Relaxed point defects in Co3NiSi8 (Pm-3m)

Each is one defect in a periodic cell, named by the atoms that it adds and removes. Nearby atoms may have rearranged, and its site needn't be the most stable one. Unless it was free, the lattice is the bulk crystal's, which may come from another functional.

One interstitial H atom (Co12HNi4Si32), relaxed in LDA with the lattice free:
49
Lattice="-5.2349 -5.3162 -5.3239 -5.2349 -5.3162 5.3239 -5.2349 5.3162 5.3239" pbc="T T T"
Si -6.511 -3.992 -3.98
Co -7.818 -5.315 -2.683
Co -5.202 -2.677 -2.633
Si -9.133 -3.979 -1.353
Si -9.133 -1.374 -1.353
Si -6.533 -3.994 -1.336
Si -6.533 -1.359 -1.336
Si -3.897 -1.345 -1.315
H -9.414 -7.993 0.003
Co -7.954 -7.993 0.003
Ni -10.431 -5.32 0.003
Co -7.836 -2.677 0.003
Ni -10.431 -0.033 0.003
Si -11.746 -6.677 1.343
Si -11.762 -3.995 1.341
Si -6.533 -3.994 1.341
Si -11.762 -1.359 1.341
Si -6.533 -1.359 1.341
Si -3.897 -1.345 1.32
Si -6.562 1.326 1.34
Si -3.894 1.33 1.333
Si -9.147 -6.606 1.426
Si -9.133 -3.979 1.358
Si -9.133 -1.374 1.358
Si -9.147 1.252 1.426
Co -13.053 -5.355 2.641
Co -5.202 -2.677 2.638
Co -5.234 2.639 2.643
Co -7.818 -5.315 2.688
Co -10.469 -2.677 2.686
Co -7.818 -0.039 2.688
Si -3.913 -1.29 3.903
Si -11.797 -3.99 3.989
Si -9.129 -3.986 3.996
Si -6.511 -3.992 3.986
Si -11.797 -1.363 3.989
Si -9.129 -1.368 3.996
Si -6.511 -1.361 3.986
Si -9.132 1.308 4.009
Si -6.528 1.321 3.988
Si -6.528 3.958 3.988
Ni -10.472 -5.312 5.326
Co -7.804 -2.677 5.326
Ni -10.472 -0.042 5.326
Co -7.827 2.639 5.326
Si -9.132 1.308 6.644
Si -11.797 -1.363 6.663
Si -9.129 -1.368 6.657
Si -9.147 1.252 9.227
